Relaxed structures from a DFT study of interstitial C at the perfect 60° dislocation in Si (Fd-3m)

They can include metastable forms and reference structures, such as a clean host or a free molecule. Learned potentials proposed many of the starting structures, and made any amorphous part.

The defect in the dipole's cell (CSi576), relaxed in r2SCAN:
577
Lattice="18.2425 -18.9558 -1.0481 21.6862 18.9558 0.6063 0 0 15.3992" pbc="T T T"
Si 23.81 -0.408 -0.187
Si 25.952 0.438 -0.202
Si 17.622 -2.76 -0.063
Si 19.829 -16.201 0.018
Si 22.113 -15.403 0.028
Si 22.256 -5.927 0.049
Si 15.473 -3.596 0.008
Si 22.097 -3.562 -0.038
Si 24.305 -2.745 -0.019
Si 15.504 -15.423 0.082
Si 15.651 -13.073 0.145
Si 22.278 -13.035 0.075
Si 24.55 -12.271 0.113
Si 17.854 -12.246 0.096
Si 17.895 -9.888 0.111
Si 24.595 -9.876 0.109
Si 20.104 -9.085 0.085
Si 13.5 -6.831 0.149
Si 20.046 -6.722 0.052
Si 26.841 -6.648 0.12
Si 15.641 -5.948 0.089
Si 29.096 -3.279 0.136
Si 11.295 -3.181 0.144
Si 13.545 -9.147 0.181
Si 26.85 -9.073 0.167
Si 29.092 -5.745 0.182
Si 11.346 -9.878 0.349
Si 10.888 -0.933 0.331
Si 31.55 -2.621 0.38
Si 9.127 -6.147 0.484
Si 38.801 -0.424 0.528
Si 6.913 -6.793 0.604
Si 9.141 -3.861 0.589
Si 32.381 -0.353 0.596
Si 34.604 0.408 0.584
Si 34.975 2.753 0.747
Si 4.989 -2.749 0.759
Si 30.822 3.848 0.927
Si 33.037 6.774 0.893
Si 5.434 -0.413 0.974
Si 7.708 0.309 1.041
Si 1.151 0.412 0.982
Si 30.824 6.13 1.018
Si 8.401 2.619 1.135
Si 28.602 9.856 1.137
Si 29.218 0.769 1.219
Si 28.707 3.032 1.281
Si 10.84 3.291 1.34
Si 10.841 5.746 1.295
Si 26.467 6.761 1.288
Si 13.086 9.065 1.314
Si 26.414 9.093 1.281
Si 24.303 13.062 1.348
Si 24.468 3.571 1.446
Si 17.675 5.914 1.427
Si 24.307 5.923 1.375
Si 13.093 6.638 1.357
Si 19.888 6.709 1.421
Si 19.836 9.073 1.398
Si 15.342 9.866 1.376
Si 22.049 9.875 1.371
Si 22.096 12.234 1.397
Si 15.388 12.261 1.381
Si 17.663 13.025 1.42
Si 24.457 15.415 1.423
Si 15.618 2.727 1.489
Si 22.312 2.745 1.519
Si 17.826 3.548 1.504
Si 17.831 15.394 1.476
Si 20.118 16.19 1.485
Si 13.968 -0.457 1.673
Si 20.524 -0.415 1.717
Si 27.239 -0.31 1.731
Si 16.105 0.389 1.658
Si 22.699 0.402 1.721
Si 18.751 -3.568 1.878
Si 25.538 -3.509 1.937
Si 14.372 -2.807 1.927
Si 20.934 -2.761 1.864
Si 16.539 -16.233 1.987
Si 18.772 -15.398 1.958
Si 18.938 -13.037 2.011
Si 21.175 -12.238 2.002
Si 21.222 -9.871 2.009
Si 16.8 -9.095 2.042
Si 23.458 -9.082 2.024
Si 16.737 -6.742 2.015
Si 23.417 -6.704 1.985
Si 18.92 -5.927 1.969
Si 25.651 -5.89 2.022
Si 12.361 -3.907 2.049
Si 27.778 -2.624 1.996
Si 14.591 -12.255 2.078
Si 14.618 -9.92 2.102
Si 27.975 -9.918 2.111
Si 30.228 -6.612 2.135
Si 12.434 -6.189 2.126
Si 10.239 -9.162 2.31
Si 32.521 -5.881 2.259
Si 32.646 -3.496 2.305
Si 10.229 -6.862 2.37
Si 34.998 -2.757 2.368
Si 31.279 0.683 2.405
Si 8.121 -2.955 2.549
Si 35.562 -0.435 2.502
Si 37.813 0.382 2.492
Si 5.864 -5.969 2.551
Si 5.935 -3.642 2.651
Si 33.988 3.626 2.695
Si 10.84 -0.899 2.775
Si 31.792 2.941 2.792
Si 34.074 5.953 2.789
Si 2.192 -0.399 2.909
Si 4.479 0.404 2.943
Si 8.563 -0.672 2.961
Si 4.957 2.741 3
Si 29.724 6.83 2.98
Si 29.7 9.131 3.039
Si 7.302 3.465 3.063
Si 7.422 5.857 3.095
Si 27.57 6.011 3.207
Si 9.71 6.601 3.197
Si 11.962 9.908 3.22
Si 25.319 9.91 3.2
Si 25.348 12.243 3.249
Si 12.145 2.626 3.319
Si 27.675 3.678 3.29
Si 14.283 5.88 3.302
Si 21.009 5.916 3.348
Si 16.518 6.695 3.339
Si 23.197 6.721 3.298
Si 16.48 9.075 3.309
Si 23.14 9.076 3.285
Si 18.719 9.862 3.323
Si 18.771 12.231 3.34
Si 21.013 13.029 3.333
Si 18.99 2.75 3.447
Si 25.573 2.788 3.385
Si 14.391 3.497 3.377
Si 21.175 3.557 3.424
Si 21.189 15.39 3.398
Si 23.433 16.22 3.375
Si 12.681 0.307 3.5
Si 17.211 -0.423 3.624
Si 19.374 0.401 3.611
Si 26.103 0.479 3.641
Si 23.929 -0.394 3.657
Si 22.105 -3.555 3.809
Si 17.629 -2.765 3.792
Si 24.321 -2.742 3.828
Si 19.833 -16.198 3.873
Si 15.487 -15.429 3.921
Si 22.113 -15.395 3.879
Si 22.278 -13.029 3.925
Si 17.85 -12.25 3.944
Si 20.104 -9.084 3.933
Si 20.049 -6.719 3.898
Si 15.639 -5.955 3.944
Si 22.262 -5.922 3.896
Si 15.484 -3.601 3.852
Si 11.217 -2.998 3.857
Si 15.642 -13.074 3.984
Si 24.55 -12.266 3.962
Si 17.893 -9.889 3.96
Si 24.595 -9.873 3.958
Si 26.851 -9.074 4.016
Si 26.84 -6.649 3.97
Si 29.092 -5.76 4.034
Si 29.085 -3.31 3.983
Si 13.547 -9.181 4.059
Si 13.512 -6.871 4.053
Si 11.341 -9.902 4.203
Si 31.52 -2.645 4.219
Si 9.135 -6.097 4.322
Si 32.136 -0.324 4.317
Si 6.922 -6.757 4.447
Si 9.133 -3.799 4.414
Si 38.83 -0.435 4.402
Si 34.457 0.406 4.384
Si 5.013 -2.752 4.625
Si 34.949 2.738 4.585
Si 33.023 6.746 4.746
Si 1.151 0.415 4.838
Si 30.818 3.784 4.782
Si 5.534 -0.426 4.866
Si 30.81 6.083 4.866
Si 7.878 0.288 4.979
Si 8.434 2.625 4.996
Si 28.601 9.891 4.983
Si 10.848 5.75 5.15
Si 26.434 6.841 5.091
Si 26.399 9.154 5.107
Si 10.856 3.299 5.199
Si 24.301 5.938 5.219
Si 13.097 6.64 5.208
Si 13.088 9.066 5.166
Si 19.835 9.075 5.247
Si 15.345 9.862 5.23
Si 22.049 9.877 5.217
Si 22.096 12.238 5.248
Si 15.393 12.253 5.238
Si 24.308 13.058 5.199
Si 15.604 2.728 5.333
Si 28.727 2.961 5.268
Si 17.818 3.544 5.35
Si 24.451 3.584 5.294
Si 17.67 5.912 5.276
Si 19.883 6.71 5.269
Si 17.667 13.016 5.274
Si 17.839 15.381 5.333
Si 24.471 15.414 5.282
Si 20.123 16.183 5.339
Si 22.301 2.752 5.359
Si 13.83 -0.503 5.492
Si 20.544 -0.414 5.54
Si 15.992 0.378 5.486
Si 22.71 0.408 5.521
Si 27.252 -0.321 5.649
Si 18.755 -3.571 5.73
Si 20.937 -2.761 5.711
Si 16.523 -16.234 5.83
Si 18.763 -15.403 5.808
Si 23.415 -6.704 5.836
Si 18.928 -5.929 5.818
Si 12.288 -3.738 5.811
Si 25.537 -3.508 5.789
Si 14.373 -2.81 5.763
Si 18.933 -13.042 5.861
Si 14.602 -12.274 5.932
Si 21.172 -12.241 5.854
Si 21.219 -9.872 5.86
Si 16.804 -9.095 5.892
Si 23.457 -9.084 5.874
Si 16.745 -6.74 5.865
Si 12.385 -6.063 5.941
Si 25.649 -5.89 5.874
Si 27.785 -2.639 5.853
Si 14.633 -9.948 5.961
Si 27.976 -9.915 5.962
Si 30.229 -6.611 5.989
Si 10.241 -9.144 6.149
Si 32.519 -5.873 6.107
Si 10.22 -6.841 6.208
Si 32.642 -3.484 6.153
Si 34.99 -2.757 6.212
Si 35.485 -0.423 6.305
Si 37.768 0.384 6.32
Si 31.382 0.655 6.295
Si 5.881 -5.96 6.409
Si 8.184 -2.951 6.423
Si 29.096 0.878 6.401
Si 5.981 -3.631 6.516
Si 34.012 3.627 6.549
Si 34.082 5.953 6.639
Si 31.825 2.943 6.652
Si 2.174 -0.401 6.751
Si 4.442 0.413 6.759
Si 4.957 2.745 6.844
Si 29.712 6.85 6.812
Si 8.767 -0.727 6.919
Si 7.302 3.479 6.905
Si 7.422 5.866 6.941
Si 29.702 9.149 6.875
Si 27.505 6.172 7.023
Si 9.71 6.607 7.047
Si 27.571 3.888 7.054
Si 23.194 6.732 7.144
Si 23.14 9.085 7.134
Si 11.964 9.91 7.072
Si 25.322 9.917 7.059
Si 25.36 12.25 7.105
Si 12.15 2.595 7.179
Si 25.556 2.795 7.222
Si 14.39 3.487 7.231
Si 14.282 5.873 7.155
Si 21.008 5.919 7.195
Si 16.516 6.691 7.192
Si 16.479 9.071 7.164
Si 18.719 9.859 7.176
Si 18.769 12.227 7.198
Si 21.01 13.024 7.187
Si 23.42 16.216 7.222
Si 18.983 2.75 7.292
Si 21.166 3.559 7.269
Si 21.181 15.384 7.254
Si 17.196 -0.421 7.428
Si 12.747 0.28 7.424
Si 19.364 0.4 7.422
Si 23.808 -0.402 7.489
Si 25.95 0.444 7.463
Si 17.618 -2.761 7.633
Si 19.829 -16.204 7.722
Si 22.114 -15.404 7.73
Si 20.046 -6.723 7.75
Si 22.257 -5.925 7.746
Si 15.47 -3.598 7.705
Si 22.098 -3.56 7.658
Si 24.305 -2.738 7.673
Si 15.493 -15.433 7.779
Si 15.644 -13.081 7.843
Si 22.278 -13.035 7.776
Si 17.848 -12.25 7.795
Si 24.551 -12.27 7.814
Si 17.892 -9.891 7.81
Si 24.595 -9.875 7.809
Si 20.102 -9.086 7.783
Si 13.498 -6.832 7.847
Si 26.841 -6.646 7.821
Si 15.639 -5.95 7.787
Si 29.09 -3.3 7.839
Si 11.296 -3.178 7.844
Si 13.543 -9.149 7.878
Si 26.85 -9.073 7.867
Si 29.093 -5.754 7.889
Si 11.344 -9.877 8.045
Si 10.889 -0.93 8.033
Si 31.532 -2.631 8.075
Si 9.127 -6.141 8.184
Si 32.214 -0.322 8.226
Si 6.914 -6.786 8.305
Si 9.142 -3.856 8.289
Si 38.788 -0.424 8.252
Si 34.495 0.399 8.26
Si 34.961 2.732 8.439
Si 4.991 -2.751 8.461
Si 30.806 3.851 8.6
Si 33.031 6.774 8.584
Si 5.439 -0.415 8.677
Si 7.712 0.309 8.742
Si 1.144 0.409 8.695
Si 30.816 6.135 8.699
Si 8.403 2.619 8.836
Si 28.599 9.864 8.839
Si 29.031 0.924 8.866
Si 28.637 3.179 8.951
Si 10.842 3.291 9.041
Si 10.843 5.745 8.996
Si 26.418 6.849 8.979
Si 13.088 9.064 9.017
Si 26.39 9.157 8.98
Si 24.305 13.057 9.05
Si 24.433 3.59 9.131
Si 17.676 5.914 9.127
Si 24.286 5.943 9.069
Si 13.095 6.638 9.058
Si 19.888 6.71 9.12
Si 19.837 9.073 9.099
Si 15.343 9.868 9.081
Si 22.05 9.875 9.07
Si 22.097 12.233 9.098
Si 15.387 12.264 9.092
Si 17.663 13.025 9.127
Si 24.46 15.409 9.125
Si 15.618 2.727 9.187
Si 22.283 2.754 9.208
Si 17.826 3.548 9.202
Si 17.825 15.395 9.19
Si 20.114 16.188 9.193
Si 13.97 -0.456 9.372
Si 20.481 -0.42 9.389
Si 27.156 -0.295 9.412
Si 16.108 0.39 9.355
Si 22.637 0.405 9.369
Si 18.744 -3.572 9.574
Si 25.531 -3.497 9.633
Si 14.373 -2.806 9.626
Si 20.924 -2.762 9.557
Si 16.523 -16.238 9.687
Si 18.761 -15.401 9.656
Si 18.933 -13.04 9.709
Si 21.171 -12.239 9.701
Si 21.22 -9.871 9.708
Si 16.796 -9.098 9.74
Si 23.457 -9.081 9.723
Si 16.734 -6.746 9.713
Si 23.416 -6.701 9.683
Si 18.917 -5.931 9.666
Si 25.649 -5.882 9.721
Si 12.362 -3.907 9.748
Si 27.77 -2.604 9.691
Si 14.583 -12.261 9.774
Si 14.613 -9.924 9.799
Si 27.975 -9.92 9.811
Si 30.225 -6.613 9.841
Si 12.435 -6.188 9.825
Si 10.24 -9.159 10.007
Si 32.512 -5.862 9.966
Si 32.619 -3.468 10.024
Si 10.23 -6.86 10.069
Si 34.971 -2.747 10.076
Si 31.134 0.709 10.05
Si 35.451 -0.411 10.208
Si 37.742 0.384 10.193
Si 5.866 -5.97 10.255
Si 8.124 -2.954 10.251
Si 5.938 -3.643 10.353
Si 33.974 3.615 10.377
Si 10.844 -0.9 10.477
Si 31.771 2.933 10.458
Si 34.064 5.946 10.478
Si 2.196 -0.404 10.611
Si 4.483 0.403 10.645
Si 8.568 -0.672 10.662
Si 4.959 2.74 10.701
Si 29.723 6.827 10.674
Si 29.703 9.13 10.736
Si 7.303 3.464 10.763
Si 7.423 5.856 10.795
Si 27.582 3.814 10.906
Si 27.526 6.117 10.882
Si 9.71 6.6 10.897
Si 11.962 9.907 10.922
Si 25.315 9.92 10.924
Si 12.148 2.625 11.02
Si 14.286 5.879 11.003
Si 16.521 6.693 11.041
Si 23.191 6.727 11.004
Si 16.482 9.073 11.012
Si 23.138 9.08 10.989
Si 18.722 9.86 11.026
Si 18.773 12.228 11.044
Si 25.348 12.249 10.962
Si 21.015 13.026 11.036
Si 18.985 2.749 11.148
Si 25.526 2.815 11.069
Si 14.394 3.496 11.079
Si 21.167 3.559 11.127
Si 21.006 5.917 11.052
Si 21.19 15.386 11.101
Si 23.435 16.214 11.078
Si 12.687 0.306 11.201
Si 25.91 0.477 11.242
Si 17.212 -0.423 11.325
Si 23.79 -0.408 11.303
Si 19.374 0.402 11.31
Si 22.09 -3.562 11.506
Si 17.629 -2.766 11.492
Si 24.299 -2.741 11.52
Si 19.828 -16.199 11.568
Si 15.472 -15.427 11.617
Si 22.109 -15.396 11.576
Si 22.275 -13.03 11.623
Si 17.845 -12.251 11.642
Si 20.101 -9.087 11.631
Si 20.044 -6.723 11.596
Si 15.639 -5.955 11.643
Si 22.254 -5.928 11.594
Si 15.484 -3.601 11.551
Si 11.22 -3 11.558
Si 15.636 -13.073 11.682
Si 24.547 -12.267 11.66
Si 17.89 -9.891 11.658
Si 24.592 -9.875 11.657
Si 26.847 -9.076 11.714
Si 26.833 -6.652 11.669
Si 29.08 -5.759 11.735
Si 29.065 -3.309 11.677
Si 13.548 -9.181 11.758
Si 13.512 -6.871 11.752
Si 11.342 -9.903 11.898
Si 31.473 -2.606 11.936
Si 9.137 -6.099 12.023
Si 6.924 -6.763 12.148
Si 9.135 -3.8 12.115
Si 38.809 -0.431 12.084
Si 31.931 -0.241 12.096
Si 34.333 0.441 12.105
Si 5.015 -2.752 12.326
Si 34.929 2.749 12.283
Si 33.028 6.746 12.44
Si 1.138 0.416 12.527
Si 30.869 3.775 12.477
Si 5.538 -0.427 12.565
Si 30.818 6.077 12.56
Si 7.881 0.288 12.679
Si 8.435 2.625 12.696
Si 28.721 3.057 12.748
Si 28.605 9.883 12.686
Si 10.848 5.75 12.85
Si 26.438 6.833 12.827
Si 26.403 9.148 12.829
Si 10.857 3.299 12.899
Si 24.298 5.942 12.924
Si 13.098 6.639 12.908
Si 13.088 9.065 12.866
Si 15.344 9.865 12.928
Si 22.05 9.874 12.924
Si 15.39 12.258 12.936
Si 24.31 13.056 12.912
Si 15.607 2.726 13.037
Si 24.44 3.589 13.001
Si 17.672 5.909 12.979
Si 19.886 6.706 12.976
Si 19.837 9.071 12.951
Si 22.099 12.234 12.951
Si 17.664 13.02 12.972
Si 17.831 15.387 13.029
Si 24.474 15.411 12.987
Si 20.116 16.184 13.035
Si 22.293 2.752 13.063
Si 17.822 3.541 13.056
Si 13.836 -0.504 13.196
Si 26.885 -0.433 13.209
Si 16.001 0.377 13.193
Si 22.697 0.409 13.234
Si 20.536 -0.413 13.251
Si 18.755 -3.569 13.431
Si 20.936 -2.76 13.413
Si 16.516 -16.23 13.524
Si 18.757 -15.402 13.502
Si 23.405 -6.713 13.535
Si 18.93 -5.927 13.519
Si 12.289 -3.742 13.512
Si 25.515 -3.527 13.487
Si 14.374 -2.812 13.464
Si 27.754 -2.652 13.543
Si 28.66 0.89 13.492
Si 18.93 -13.042 13.558
Si 14.615 -12.257 13.633
Si 21.168 -12.243 13.552
Si 21.215 -9.876 13.559
Si 16.81 -9.087 13.591
Si 23.452 -9.091 13.574
Si 16.748 -6.735 13.565
Si 12.385 -6.068 13.642
Si 25.637 -5.905 13.573
Si 14.64 -9.936 13.661
Si 27.975 -9.914 13.66
Si 30.226 -6.608 13.687
Si 10.241 -9.154 13.849
Si 32.514 -5.862 13.801
Si 32.634 -3.469 13.846
Si 10.219 -6.85 13.908
Si 34.984 -2.745 13.906
Si 35.469 -0.409 13.977
Si 37.758 0.388 14.001
Si 5.883 -5.963 14.109
Si 8.184 -2.953 14.123
Si 5.981 -3.633 14.216
Si 31.377 0.717 14.232
Si 34.039 3.664 14.251
Si 34.098 5.98 14.343
Si 2.172 -0.397 14.437
Si 31.861 2.987 14.388
Si 4.441 0.415 14.452
Si 4.956 2.746 14.541
Si 29.727 6.826 14.516
Si 8.766 -0.729 14.619
Si 7.302 3.48 14.603
Si 7.421 5.867 14.639
Si 29.703 9.13 14.576
Si 27.548 6.064 14.716
Si 9.709 6.607 14.745
Si 27.637 3.747 14.756
Si 23.145 9.079 14.84
Si 11.962 9.912 14.77
Si 25.331 9.9 14.779
Si 25.365 12.239 14.816
C 29.672 0.531 14.861
Si 12.149 2.594 14.879
Si 25.561 2.779 14.914
Si 14.389 3.486 14.932
Si 14.281 5.872 14.855
Si 21.015 5.914 14.903
Si 16.516 6.689 14.891
Si 23.201 6.725 14.857
Si 16.479 9.07 14.86
Si 18.717 9.858 14.875
Si 18.769 12.227 14.893
Si 21.009 13.025 14.884
Si 21.182 15.385 14.947
Si 23.419 16.221 14.919
Si 18.991 2.748 15
Si 21.177 3.554 14.982
Si 17.209 -0.419 15.141
Si 12.746 0.278 15.124
Si 19.384 0.4 15.145
